Hexagonal Fr3As from first principles

The starting structure is a guess, made by putting other elements into another crystal's structure, with its cell estimated from like compounds, by learned potentials and a fit to DFT's volumes.

r2SCAN: meta-GGA DFT (our DFT code), gave the structure
HSE06: hybrid DFT (our DFT code), at the r2SCAN geometry
PBEsol: plane-wave DFT (our DFT code), relaxed for itself
PET-MAD-S 1.6: machine-learned potential, relaxed for itself

Computing times, on virtual CPUs of a shared AMD EPYC server
Method | k-points | One run
r2SCAN (our DFT code) | 7×7×3 | 74 s on 1 CPU
r2SCAN (VASP) | 7×7×3 | not given
PBEsol (our DFT code) | 7×7×3 | 53 s on 1 CPU
v2-sregTM (VASP) | 7×7×3 | not given
r2SCAN+D3(BJ)+SOC (our DFT code) | 7×7×3 | 68 s on 4 CPUs
HISS (our DFT code) | 7×7×3 | 78 s on 16 CPUs
HSE06 (our DFT code) | 7×7×3 | 40 s on 16 CPUs
PET-MAD-S 1.6 | n/a | under 1 s on 1 CPU
One run is the wall time to compute the 8-atom cell from scratch, at fixed geometry with those k-points, plus any analysis of its bands, orbitals and charges, which differs between methods.

HSE06 tends to make a metal's bands too wide and its moments too large, so a GGA is often nearer to measurement. The density of states is a broadened average over interpolated bands, and can be 20% or more from the value at the Fermi level itself.

{"space_group": "P63/mmc (No. 194)", "abc_angstrom": [6.498, 6.498, 11.556], "angles": [90, 90, 120], "sites": [["As", "2c", 0.3333, 0.6667, 0.25], ["Fr", "2b", 0, 0, 0.25], ["Fr", "4f", 0.6667, 0.3333, 0.079]]}

Property | r2SCAN | HSE06 | PBEsol | PET-MAD-S 1.6
Formation energy (eV/atom) | −0.338 | n/a | −0.205 | −0.238
Volume per atom (Å³) | 52.82 | n/a | 49.49 | 53.06
Density of states at E_F (states/eV per atom) | 0.58 | 0.49 | 0.58 | n/a
Highest phonon at Γ (cm⁻¹) | n/a | n/a | 86 | 100

It has no band gap in r2SCAN, and the states at the Fermi level are mainly As p. It has none in HISS or HSE06 either.

At 0 K, PBEsol finds almost no stiffness against one strain.